Relaxed structures from a DFT study of one Ar atom in amorphous GeS2

They can include metastable forms, forms that only their symmetry keeps from distorting, and reference structures, such as a clean host or a free molecule. Many lattices were held, and may come from another functional. Learned potentials proposed many of the starting structures, and made any amorphous part.

A cell of the film (34 Ge and 68 S atoms), relaxed in r2SCAN+rVV10:
102
Lattice="14.6854 0.0583 -0.0755 0.0581 14.6414 -0.42 -0.0757 -0.42 13.9816" pbc="T T T"
Ge 13.592 11.758 -0.202
S 0.35 10.076 0.053
S 9.808 14.112 0.439
S 7.583 11.137 0.506
Ge 7.586 13.347 0.523
S 8.118 6.063 0.552
S 14.566 13.579 0.624
S 11.727 10.995 0.834
Ge 7.453 3.969 0.945
Ge 1.574 7.248 1.132
S 3.046 8.936 1.107
S 9.314 3.028 1.819
S 3.211 12.217 2.047
Ge 10.902 12.668 1.953
S 2.384 5.382 2.062
S 5.63 3.874 2.218
Ge 8.969 0.973 2.537
Ge 7.747 7.014 2.542
S 5.627 7.624 2.485
S 14.619 7.683 2.514
Ge 1.118 12.869 2.467
S 6.948 0.054 2.622
Ge 8.051 10.604 2.635
S 9.192 8.702 2.707
Ge 2.474 10.238 2.829
S 12.228 14.048 3.03
S 0.433 10.972 3.431
Ge 0.765 5.774 3.548
S 9.495 12.041 3.538
S 13.952 4.205 3.718
S 0.881 0.199 3.947
S 6.257 11.015 3.852
S 4.635 14.216 4.068
Ge 6.502 4.341 4.204
S 8.341 5.597 4.165
Ge 5.409 8.979 4.249
Ge 10.528 0.606 4.425
S 3.268 9.345 4.722
S 7.217 2.428 5.135
S 11.534 2.428 5.168
Ge 2.645 0.357 5.281
S 4.882 5.283 5.419
Ge 5.293 1.372 5.625
S 3.355 2.483 5.563
S 1.353 5.947 5.691
Ge 14.288 4.627 5.887
S 6.532 8.526 6.092
S 11.856 11.61 6.15
S 13.984 8.564 6.236
S 9.722 -0.114 6.377
S 10.261 8.287 6.395
S 12.421 5.426 6.782
Ge 6.153 6.441 6.829
Ge 12.213 9.449 6.817
S 2.221 14.121 6.845
S 0.19 2.693 6.99
Ge 11.322 1.294 7.115
S 4.84 11.661 7.347
S 8.146 5.61 7.392
S 13.207 0.159 7.532
S 5.893 0.6 7.611
S 8.665 11.098 7.726
Ge 4.297 13.824 7.659
Ge 12.536 12.808 7.852
S 3.139 10.928 8.229
Ge 9.603 9.149 8.304
S 14.562 12.01 8.493
S 10.52 2.617 8.685
Ge 11.898 4.395 8.702
S 5.322 6.614 8.894
Ge 0.622 3.364 9.066
S 11.657 9.596 9.14
S 2.19 4.972 9.18
Ge 7.509 6.352 9.385
Ge 9.209 12.358 9.439
S 11.071 13.555 9.386
S 7.472 13.758 9.592
S 10.732 5.953 9.701
Ge 12.697 7.328 9.76
S 4.095 14.005 9.888
S 5.109 2.891 10.031
S 8.34 8.342 9.959
S 1.496 1.565 10.064
S 13.564 4.126 10.166
Ge 3.563 11.867 10.236
S 0.554 9.019 10.41
Ge 0.101 11.206 10.65
Ge 3.326 3.982 10.826
S 5.361 10.748 10.991
S 8.014 5.001 11.08
Ge 6.891 12.338 11.201
S 8.903 11.375 11.453
Ge 6.113 4.035 11.642
S 12.946 11.838 11.706
S 1.887 12.069 11.701
S 1.91 2.56 11.823
S 12.385 7.775 12.087
S 4.387 5.316 12.289
Ge 14.48 8.289 12.312
S 6.286 13.696 12.888
S 1.026 6.421 12.975
S 6.813 2.469 13.092

A cell of the film (34 Ge and 68 S atoms), relaxed in r2SCAN+rVV10:
102
Lattice="13.7177 0.3392 -0.3942 0.3244 13.7285 0.0822 -0.3886 0.0841 14.7193" pbc="T T T"
S 13.07 2.54 0.147
S 10.05 8.08 0.109
S 12.765 10.089 0.08
S 2.182 10.746 0.217
Ge 4.947 7.487 0.397
S 2.893 6.571 0.62
S 6.863 6.405 0.731
S 10.314 4.481 0.903
Ge 8.657 13.213 0.935
Ge 8.629 3.076 1.213
S 13.029 6.645 1.291
S 9.382 11.207 1.345
S 2.518 0.416 1.411
S 9.921 1.063 1.41
S 4.48 3.474 1.431
Ge 11.883 8.574 1.369
S 6.462 0.443 1.616
S 5.157 9.24 1.756
S 13.256 13.021 2.132
Ge 0.446 1.051 2.302
Ge 3.386 5.211 2.287
S 11.169 3.925 2.674
S 7.611 3.679 3.091
S 9.288 6.833 3.349
Ge 11.614 13.808 3.282
S 1.63 4.359 3.381
S 11.784 9.298 3.478
Ge 0.382 6.185 3.64
S 4.868 6.177 3.667
Ge 6.382 0.285 3.826
Ge 9.432 4.699 3.914
S 1.563 8.02 4.132
S 4.566 1.511 4.162
S 6.16 11.883 4.188
S 10.478 12.141 4.208
S 11.855 1.712 4.614
Ge 11.045 7.494 4.554
S 12.73 6.076 4.966
Ge 3.537 7.415 5.004
S 8.041 1.098 5.091
S 3.914 9.671 5.32
Ge 9.432 13.037 5.958
S 9.661 4.384 6.105
S 6.809 6.856 6.231
S 0.216 12.067 6.255
Ge 12.375 0.422 6.371
Ge 4.63 1.756 6.363
Ge 6.223 11.853 6.393
S 10.19 8.069 6.53
S 2.474 2.211 6.653
S 6.098 3.429 6.807
S 3.304 6.233 6.89
Ge 8.848 6.319 6.944
S 8.326 11.415 7.02
S 4.893 10.131 7.07
Ge 5.377 5.491 7.312
S 10.83 13.648 7.551
S 5.851 13.767 7.587
S 13.309 1.707 7.93
Ge 0.953 11.553 8.302
Ge 1.807 1.058 8.442
S 1.482 9.395 8.409
S 2.801 12.692 8.762
S 13.393 5.022 8.996
S 10.361 3.144 9.116
S 9.053 6.307 9.158
S 5.363 5.9 9.51
S 12.021 8.448 9.513
S 13.141 11.963 9.553
S 2.653 2.328 10.042
Ge 0.029 9.496 10.116
Ge 7.372 5.233 10.207
S 7.129 3.014 10.408
Ge 12.029 3.909 10.37
Ge 13.019 6.682 10.436
S 9.431 13.72 10.478
Ge 9.187 2.201 10.739
S 12.964 2.057 11.176
S 1.311 7.027 11.582
S 11.653 5.575 11.823
S 0.921 8.985 12.094
Ge 2.287 1.649 12.157
S 7.885 6.203 12.174
S 9.607 10.676 12.256
Ge 9.801 12.89 12.512
S 1.647 13.406 12.561
S 4.513 5.182 12.714
S 9.883 2.807 12.76
S 4.317 1.643 13.113
Ge 11.82 1.723 13.09
Ge 11.298 9.022 13.075
S 1.508 3.466 13.234
S 4.347 8.659 13.191
S 11.789 13.24 13.4
S 7.909 13.578 13.491
Ge 6.509 5.227 13.625
Ge 3.59 3.567 13.972
S 6.941 3.08 14.143
S 4.742 12.265 14.106
Ge 8.156 10.044 14.243
Ge 2.598 12.875 14.526
Ge 3.932 10.308 14.648

A cell of the film with one added Ar (1 Ar, 34 Ge and 68 S atoms), relaxed in r2SCAN+rVV10:
103
Lattice="13.7177 0.3392 -0.3942 0.3244 13.7285 0.0822 -0.3886 0.0841 14.7193" pbc="T T T"
S 10.054 8.078 0.107
S 12.775 10.085 0.091
S 13.068 2.542 0.15
S 2.182 10.754 0.231
Ge 4.94 7.481 0.398
S 2.889 6.561 0.623
S 6.861 6.406 0.73
S 10.315 4.474 0.905
Ge 8.659 13.207 0.933
Ge 8.629 3.071 1.213
S 13.025 6.635 1.289
S 9.378 11.198 1.343
S 2.524 0.426 1.402
S 9.923 1.057 1.41
S 4.488 3.468 1.429
Ge 11.886 8.567 1.372
S 6.466 0.443 1.612
S 5.151 9.234 1.758
S 13.261 13.019 2.129
Ge 0.449 1.05 2.298
Ge 3.385 5.197 2.285
S 11.167 3.917 2.677
S 7.61 3.675 3.09
S 9.289 6.829 3.35
Ge 11.62 13.805 3.281
S 1.628 4.348 3.38
S 11.787 9.293 3.479
Ge 0.382 6.176 3.636
S 4.867 6.162 3.664
Ge 6.385 0.287 3.823
Ge 9.43 4.695 3.914
S 1.563 8.013 4.127
S 4.57 1.516 4.16
S 6.162 11.886 4.183
S 10.483 12.137 4.204
S 11.863 1.706 4.614
Ge 11.047 7.489 4.554
S 12.731 6.07 4.964
Ge 3.54 7.411 4.993
S 8.046 1.096 5.087
S 3.945 9.665 5.265
Ge 9.43 13.03 5.952
S 9.658 4.38 6.106
S 6.812 6.859 6.231
S 0.22 12.06 6.266
Ge 12.374 0.415 6.374
Ge 4.63 1.754 6.362
Ge 6.219 11.849 6.39
S 10.195 8.065 6.531
S 2.471 2.199 6.646
S 6.094 3.43 6.812
S 3.309 6.249 6.89
Ge 8.851 6.317 6.944
S 4.865 10.134 7.047
S 8.323 11.407 7.014
Ge 5.379 5.496 7.313
S 10.825 13.642 7.548
S 5.852 13.763 7.584
S 13.307 1.702 7.933
Ge 0.953 11.553 8.316
Ge 1.806 1.057 8.443
S 1.485 9.396 8.435
S 2.8 12.692 8.778
S 13.391 5.025 9.001
S 10.363 3.139 9.115
S 9.058 6.306 9.158
S 5.369 5.91 9.511
S 12.011 8.451 9.516
S 13.132 11.968 9.559
S 2.652 2.331 10.039
Ge 0.017 9.5 10.129
Ge 7.376 5.236 10.207
S 7.131 3.016 10.409
Ge 12.029 3.907 10.371
Ge 13.006 6.684 10.439
Ar 6.242 10.514 10.361
S 9.432 13.717 10.478
Ge 9.188 2.199 10.739
S 12.966 2.056 11.179
S 1.289 7.032 11.607
S 11.642 5.571 11.823
S 0.895 8.991 12.113
Ge 2.292 1.646 12.153
S 7.884 6.207 12.175
S 9.63 10.672 12.255
Ge 9.809 12.887 12.511
S 1.652 13.402 12.557
S 4.514 5.178 12.715
S 9.883 2.802 12.762
S 4.323 1.638 13.107
Ge 11.822 1.723 13.093
Ge 11.316 9.02 13.082
S 1.512 3.457 13.237
S 4.333 8.653 13.194
S 11.796 13.239 13.399
S 7.914 13.569 13.488
Ge 6.511 5.228 13.625
Ge 3.596 3.559 13.971
S 6.944 3.079 14.14
S 4.746 12.258 14.103
Ge 8.165 10.04 14.231
Ge 2.603 12.877 14.524
Ge 3.928 10.305 14.652

A cell of the film with one added Ar (1 Ar, 34 Ge and 68 S atoms), relaxed in r2SCAN+rVV10:
103
Lattice="13.7177 0.3392 -0.3942 0.3244 13.7285 0.0822 -0.3886 0.0841 14.7193" pbc="T T T"
S 13.071 2.577 0.155
S 10.061 8.114 0.192
S 12.758 10.153 0.156
S 2.197 10.761 0.204
Ge 4.962 7.501 0.364
S 2.904 6.598 0.608
S 6.867 6.414 0.724
S 10.325 4.511 0.911
Ge 8.646 13.242 0.937
Ge 8.636 3.107 1.22
S 2.505 0.474 1.327
S 9.915 1.092 1.412
S 4.462 3.457 1.383
S 13.057 6.721 1.354
S 9.348 11.231 1.369
Ge 11.889 8.635 1.451
S 6.457 0.517 1.576
S 5.206 9.266 1.7
S 13.227 13.056 2.138
Ge 3.39 5.199 2.244
Ge 0.449 1.072 2.293
S 11.193 3.938 2.672
S 7.629 3.72 3.1
Ge 11.588 13.843 3.289
S 1.639 4.406 3.385
S 9.332 6.843 3.401
S 4.908 6.1 3.618
S 11.8 9.334 3.568
Ge 0.434 6.259 3.689
Ge 6.351 0.365 3.785
Ge 9.47 4.701 3.935
S 4.511 1.558 4.12
S 1.689 8.074 4.133
Ar 2.652 11.775 4.102
S 6.196 11.953 4.097
S 10.438 12.178 4.204
S 11.838 1.729 4.634
Ge 11.083 7.503 4.615
S 12.796 6.113 5.011
Ge 3.63 7.349 4.962
S 4.95 9.18 5.016
S 7.989 1.141 5.089
S 13.752 12.354 5.932
Ge 9.338 13.047 5.937
S 9.738 4.33 6.114
S 6.886 6.769 6.238
Ge 4.536 1.767 6.324
Ge 6.11 11.895 6.31
Ge 12.265 0.426 6.407
S 2.365 2.167 6.589
S 10.228 8.021 6.603
S 6.037 3.374 6.867
S 3.343 6.244 6.88
S 4.754 10.169 6.855
Ge 8.907 6.242 6.987
S 8.206 11.418 6.966
Ge 5.407 5.475 7.332
S 5.729 13.758 7.543
S 10.695 13.693 7.556
S 13.24 1.686 7.962
Ge 1.741 1.042 8.412
Ge 0.834 11.547 8.354
S 1.381 9.396 8.47
S 2.707 12.667 8.753
S 13.357 5.044 9.017
S 10.357 3.122 9.136
S 9.095 6.268 9.199
S 5.398 5.905 9.524
S 11.942 8.453 9.621
S 13.049 11.969 9.628
Ge 13.665 9.843 9.798
S 2.635 2.316 9.98
Ge 7.397 5.215 10.23
S 7.132 2.998 10.435
Ge 12.014 3.906 10.391
Ge 12.984 6.682 10.483
S 9.463 13.699 10.505
Ge 9.189 2.18 10.762
S 12.957 2.054 11.188
S 1.281 7.037 11.602
S 11.646 5.547 11.872
Ge 2.303 1.639 12.101
S 0.886 8.985 12.148
S 7.901 6.202 12.188
S 9.652 10.668 12.292
Ge 9.831 12.882 12.543
S 1.671 13.392 12.5
S 4.521 5.199 12.702
S 9.881 2.802 12.779
S 4.338 1.652 13.046
Ge 11.824 1.735 13.109
S 1.513 3.45 13.181
S 4.348 8.667 13.155
Ge 11.332 9.033 13.159
S 11.812 13.253 13.436
S 7.927 13.579 13.488
Ge 6.515 5.232 13.624
Ge 3.594 3.561 13.921
S 4.752 12.287 14.081
S 6.948 3.093 14.151
Ge 8.165 10.048 14.261
Ge 2.6 12.889 14.483
Ge 3.944 10.325 14.608

A cell of the film with one added Ar (1 Ar, 34 Ge and 68 S atoms), relaxed in r2SCAN+rVV10:
103
Lattice="13.7177 0.3392 -0.3942 0.3244 13.7285 0.0822 -0.3886 0.0841 14.7193" pbc="T T T"
S 13.124 2.508 0.124
S 10.042 8.073 0.13
S 12.767 10.065 0.088
S 2.147 10.784 0.176
Ge 4.927 7.502 0.378
S 2.889 6.554 0.597
S 6.854 6.443 0.736
S 10.4 4.439 0.905
Ge 8.653 13.221 0.944
Ge 8.674 3.079 1.196
S 13.032 6.622 1.297
S 9.4 11.216 1.326
S 2.546 0.407 1.442
S 9.933 1.047 1.412
S 4.523 3.492 1.399
Ge 11.887 8.553 1.383
S 6.449 0.462 1.602
S 5.084 9.257 1.737
S 13.262 12.995 2.131
Ge 0.456 1.028 2.31
Ge 3.409 5.21 2.268
S 11.25 3.813 2.654
S 7.667 3.68 3.074
S 9.407 6.713 3.317
Ge 11.62 13.777 3.282
S 1.666 4.34 3.362
S 11.79 9.272 3.493
Ge 0.414 6.16 3.63
S 4.886 6.192 3.646
Ge 6.327 0.398 3.82
Ge 9.532 4.601 3.92
Ar 7.761 9.377 4.018
S 4.616 1.773 4.148
S 1.58 8.006 4.106
S 5.86 12.079 4.196
S 10.456 12.125 4.197
S 11.861 1.667 4.629
Ge 11.099 7.441 4.558
S 12.797 6.046 4.977
Ge 3.553 7.418 4.99
S 8.028 1.117 5.083
S 3.894 9.679 5.309
Ge 9.395 13.039 5.931
S 9.708 4.313 6.119
S 6.848 6.799 6.205
S 0.198 12.022 6.288
Ge 12.35 0.373 6.393
Ge 4.58 1.813 6.366
Ge 6.129 11.926 6.372
S 10.226 8.006 6.527
S 2.4 2.169 6.612
S 3.326 6.242 6.883
Ge 8.882 6.258 6.934
S 8.236 11.426 6.935
S 6.054 3.397 7.016
S 4.876 10.149 7.056
Ge 5.394 5.509 7.341
S 10.788 13.603 7.548
S 5.798 13.819 7.586
S 13.272 1.664 7.953
Ge 0.947 11.538 8.338
Ge 1.777 1.052 8.44
S 1.477 9.383 8.463
S 2.788 12.693 8.781
S 13.342 5.027 8.965
S 10.341 3.108 9.122
S 9.092 6.273 9.149
S 5.412 5.995 9.524
S 11.99 8.46 9.531
S 13.135 11.966 9.588
S 2.64 2.346 10.012
Ge 7.395 5.257 10.227
Ge 0.007 9.494 10.153
Ge 12.007 3.904 10.359
Ge 12.988 6.677 10.42
S 7.12 3.043 10.469
S 9.396 13.719 10.492
Ge 9.171 2.197 10.763
S 12.983 2.075 11.165
S 1.286 7.006 11.563
S 11.637 5.566 11.818
Ge 2.305 1.677 12.137
S 0.891 8.949 12.126
S 7.919 6.242 12.185
S 9.6 10.673 12.265
Ge 9.794 12.887 12.52
S 1.653 13.445 12.564
S 4.55 5.206 12.697
S 9.907 2.795 12.772
S 4.339 1.661 13.085
Ge 11.845 1.704 13.075
Ge 11.284 9.006 13.088
S 1.537 3.497 13.215
S 4.324 8.666 13.168
S 11.802 13.223 13.372
S 7.91 13.595 13.5
Ge 6.537 5.265 13.63
Ge 3.622 3.589 13.944
S 6.975 3.115 14.134
S 4.736 12.268 14.094
Ge 8.154 10.04 14.248
Ge 2.604 12.905 14.525
Ge 3.89 10.319 14.616

A cell of the film with one added Ar (1 Ar, 34 Ge and 68 S atoms), relaxed in r2SCAN+rVV10:
103
Lattice="13.7177 0.3392 -0.3942 0.3244 13.7285 0.0822 -0.3886 0.0841 14.7193" pbc="T T T"
S 13.133 2.498 0.122
S 10.097 8.083 0.145
S 12.787 10.139 0.101
Ge 4.984 7.485 0.302
S 2.228 10.755 0.3
S 6.902 6.417 0.645
S 2.944 6.562 0.57
S 10.405 4.467 0.843
Ge 8.626 13.219 0.91
Ge 8.688 3.098 1.161
S 4.531 3.441 1.304
S 13.128 6.701 1.294
S 9.315 11.202 1.334
S 2.554 0.422 1.445
S 9.931 1.047 1.359
Ge 11.933 8.603 1.38
S 6.455 0.544 1.544
S 5.268 9.228 1.656
S 13.265 13.016 2.135
Ge 3.445 5.158 2.191
Ge 0.463 1.038 2.322
S 11.281 3.883 2.595
S 7.713 3.711 3.053
Ge 11.589 13.809 3.235
S 1.699 4.374 3.342
S 9.415 6.792 3.33
S 4.982 6.075 3.527
S 11.858 9.315 3.496
Ge 0.497 6.238 3.632
Ge 6.286 0.411 3.752
Ge 9.579 4.655 3.876
S 5.85 12.074 4.043
S 4.62 1.844 4.106
S 1.767 8.042 4.086
S 10.429 12.142 4.126
Ge 11.149 7.486 4.544
S 11.805 1.691 4.6
Ge 3.714 7.307 4.888
S 12.862 6.102 4.958
S 5.039 9.129 4.991
S 7.947 1.098 5.071
Ge 9.306 12.992 5.847
S 13.796 12.358 5.853
S 6.98 6.501 6.048
S 9.887 4.276 6.051
Ge 6.014 11.89 6.239
Ge 4.476 1.736 6.314
Ge 12.237 0.376 6.362
S 2.272 1.967 6.496
S 10.256 7.996 6.516
S 3.426 6.143 6.772
S 4.739 10.117 6.815
S 8.128 11.327 6.75
Ge 9.004 6.169 6.911
Ge 5.479 5.392 7.298
S 5.835 3.18 7.369
S 10.661 13.59 7.489
S 5.65 13.702 7.516
S 13.184 1.605 7.96
Ge 0.773 11.499 8.301
Ge 1.686 0.956 8.394
S 1.245 9.332 8.412
S 2.638 12.583 8.81
S 10.403 3.058 9.106
S 9.245 6.224 9.117
S 13.402 5.153 9.269
S 5.625 6.08 9.42
S 12.946 11.927 9.536
S 11.805 8.389 9.59
Ge 13.506 9.793 9.725
S 2.583 2.254 9.944
Ar 2.529 6.672 10.03
Ge 7.53 5.25 10.188
Ge 12 3.878 10.426
S 7.184 3.053 10.475
S 9.411 13.68 10.467
Ge 9.214 2.151 10.739
Ge 12.727 6.72 10.738
S 12.982 2.034 11.186
S 11.402 5.413 11.945
Ge 2.279 1.617 12.092
S 7.937 6.271 12.146
S 0.536 9.26 12.214
S 9.586 10.663 12.266
Ge 9.788 12.866 12.509
S 4.569 5.184 12.614
S 0.523 7.23 12.578
S 1.638 13.387 12.594
S 9.899 2.701 12.777
S 4.341 1.63 12.985
Ge 11.853 1.652 13.097
S 4.28 8.674 13.117
Ge 11.361 9.073 13.077
S 1.543 3.462 13.158
S 11.798 13.177 13.375
Ge 6.559 5.24 13.549
S 7.9 13.588 13.467
Ge 3.64 3.558 13.848
S 6.993 3.103 14.09
S 4.754 12.28 14.08
Ge 8.156 9.983 14.239
Ge 3.954 10.314 14.611
Ge 2.621 12.883 14.559

A cell of the film with one added Ar (1 Ar, 34 Ge and 68 S atoms), relaxed in r2SCAN+rVV10:
103
Lattice="13.7177 0.3392 -0.3942 0.3244 13.7285 0.0822 -0.3886 0.0841 14.7193" pbc="T T T"
S 13.168 2.552 0.124
S 12.702 10.238 0.133
S 10.016 8.164 0.223
Ge 4.984 7.535 0.307
S 2.228 10.782 0.285
S 2.921 6.648 0.533
S 6.874 6.436 0.689
S 10.453 4.514 0.879
Ge 8.622 13.297 0.987
Ge 8.735 3.143 1.196
S 4.436 3.498 1.327
S 13.078 6.824 1.324
S 9.963 1.095 1.407
Ge 11.867 8.71 1.431
S 9.26 11.262 1.412
S 2.584 0.455 1.49
S 6.467 0.653 1.624
S 5.264 9.267 1.675
S 13.327 13.085 2.148
Ge 3.382 5.26 2.181
Ge 0.499 1.112 2.338
S 11.329 3.94 2.636
S 7.763 3.756 3.088
S 1.63 4.506 3.334
Ge 11.67 13.865 3.283
S 9.371 6.828 3.369
S 11.789 9.418 3.541
S 4.91 6.151 3.556
Ge 0.47 6.391 3.651
Ge 6.336 0.566 3.844
Ge 9.626 4.699 3.915
S 1.754 8.201 4.06
S 10.507 12.198 4.147
S 5.74 12.301 4.147
S 4.87 2.183 4.313
Ge 11.078 7.587 4.577
S 11.933 1.682 4.693
Ge 3.717 7.5 4.878
S 12.825 6.263 4.975
S 5.098 9.278 4.966
S 8.073 1.159 5.111
Ge 9.371 13.018 5.872
S 6.954 6.21 5.976
S 9.984 4.325 6.082
S 2.373 1.069 6.31
S 0.161 11.928 6.332
Ge 6.07 11.977 6.312
Ge 4.498 1.681 6.444
Ge 12.636 14.027 6.509
S 10.161 8.038 6.558
S 8.184 11.303 6.652
Ar 1.267 4.066 6.838
S 4.795 10.189 6.834
Ge 8.981 6.159 6.94
S 3.44 6.584 6.887
Ge 5.352 5.512 7.373
S 10.722 13.542 7.538
S 5.941 13.784 7.625
S 5.008 3.339 7.869
S 13.28 1.475 8.036
Ge 1.764 0.699 8.428
Ge 0.816 11.357 8.392
S 1.231 9.178 8.511
S 10.386 3.077 9.138
S 9.191 6.254 9.142
S 2.66 12.367 9.087
S 13.374 5.052 9.159
S 5.588 6.218 9.48
S 12.937 11.864 9.576
S 11.807 8.362 9.723
Ge 13.527 9.75 9.834
S 2.631 2.136 9.885
Ge 7.475 5.292 10.223
Ge 12.012 3.858 10.44
S 7.155 3.084 10.471
S 9.383 13.718 10.523
Ge 12.895 6.646 10.634
Ge 9.192 2.194 10.777
S 12.967 2.002 11.194
S 1.156 7.047 11.801
S 11.566 5.442 11.963
Ge 2.312 1.6 12.067
S 7.952 6.278 12.184
S 0.753 9.026 12.21
S 9.569 10.7 12.309
S 4.576 5.21 12.633
Ge 9.784 12.909 12.564
S 1.657 13.394 12.633
S 9.905 2.766 12.801
S 4.356 1.659 13.008
Ge 11.856 1.695 13.121
S 1.549 3.472 13.062
S 4.351 8.736 13.12
Ge 11.268 9.087 13.162
S 11.789 13.225 13.432
S 7.902 13.634 13.534
Ge 6.558 5.265 13.589
Ge 3.617 3.586 13.846
S 7 3.14 14.149
S 4.776 12.332 14.145
Ge 8.099 10.08 14.296
Ge 3.965 10.36 14.623
Ge 2.633 12.921 14.602

A cell of the film (34 Ge and 68 S atoms), relaxed in r2SCAN+rVV10:
102
Lattice="13.7177 0.3392 -0.3942 0.3244 13.7285 0.0822 -0.3886 0.0841 14.7193" pbc="T T T"
S 12.752 10.127 0.098
S 13.102 2.535 0.161
S 10.051 8.102 0.163
S 2.195 10.727 0.187
Ge 4.965 7.487 0.362
S 2.906 6.585 0.599
S 6.867 6.401 0.732
S 10.348 4.49 0.914
Ge 8.639 13.239 0.948
Ge 8.648 3.099 1.221
S 13.056 6.701 1.332
S 2.516 0.379 1.439
S 9.922 1.075 1.416
S 4.462 3.454 1.384
Ge 11.891 8.618 1.408
S 9.336 11.222 1.361
S 6.459 0.531 1.593
S 5.21 9.25 1.698
Ge 3.384 5.194 2.245
S 13.235 13.02 2.165
Ge 0.448 1.038 2.33
S 11.204 3.928 2.683
S 7.641 3.715 3.099
Ge 11.582 13.814 3.295
S 1.631 4.395 3.38
S 9.332 6.842 3.374
S 11.808 9.334 3.521
S 4.895 6.102 3.623
Ge 0.421 6.248 3.675
Ge 6.336 0.403 3.806
Ge 9.477 4.706 3.931
S 4.554 1.687 4.137
S 1.673 8.062 4.122
S 6.036 12.025 4.11
S 10.413 12.154 4.195
S 11.818 1.698 4.649
Ge 11.077 7.518 4.587
S 12.78 6.122 5
Ge 3.614 7.355 4.963
S 4.836 9.261 4.988
S 7.996 1.136 5.108
Ge 9.333 13.028 5.936
S 9.724 4.358 6.116
S 6.869 6.79 6.226
Ge 4.532 1.801 6.348
Ge 6.065 11.92 6.318
S 0.139 12.027 6.29
Ge 12.292 0.382 6.399
S 2.353 2.162 6.601
S 10.209 8.058 6.565
S 3.339 6.257 6.888
S 4.717 10.185 6.872
S 8.165 11.401 6.925
S 6.018 3.376 7.001
Ge 8.897 6.278 6.974
Ge 5.405 5.503 7.35
S 10.731 13.596 7.553
S 5.732 13.787 7.555
S 13.235 1.65 7.968
Ge 0.891 11.534 8.335
Ge 1.741 1.04 8.43
S 1.445 9.383 8.448
S 2.734 12.677 8.794
S 13.374 5 8.983
S 10.352 3.119 9.133
S 9.108 6.292 9.186
S 5.421 5.98 9.534
S 11.989 8.423 9.552
S 13.086 11.939 9.592
S 2.627 2.313 10.004
Ge 7.408 5.254 10.236
Ge -0.01 9.475 10.154
Ge 12.028 3.888 10.374
Ge 13.018 6.654 10.433
S 7.134 3.039 10.463
S 9.434 13.722 10.508
Ge 9.186 2.202 10.773
S 12.963 2.039 11.186
S 1.319 7.004 11.546
S 11.675 5.546 11.839
Ge 2.294 1.638 12.128
S 0.915 8.944 12.113
S 7.916 6.227 12.2
S 9.605 10.678 12.277
Ge 9.806 12.89 12.541
S 1.654 13.399 12.562
S 4.538 5.193 12.695
S 9.901 2.812 12.786
S 4.332 1.644 13.066
Ge 11.834 1.721 13.111
Ge 11.289 9.025 13.112
S 1.519 3.463 13.192
S 4.363 8.654 13.152
S 11.794 13.241 13.428
S 7.912 13.594 13.501
Ge 6.529 5.234 13.624
Ge 3.602 3.566 13.922
S 6.962 3.094 14.148
S 4.751 12.279 14.105
Ge 8.144 10.043 14.255
Ge 2.601 12.87 14.531
Ge 3.947 10.309 14.605
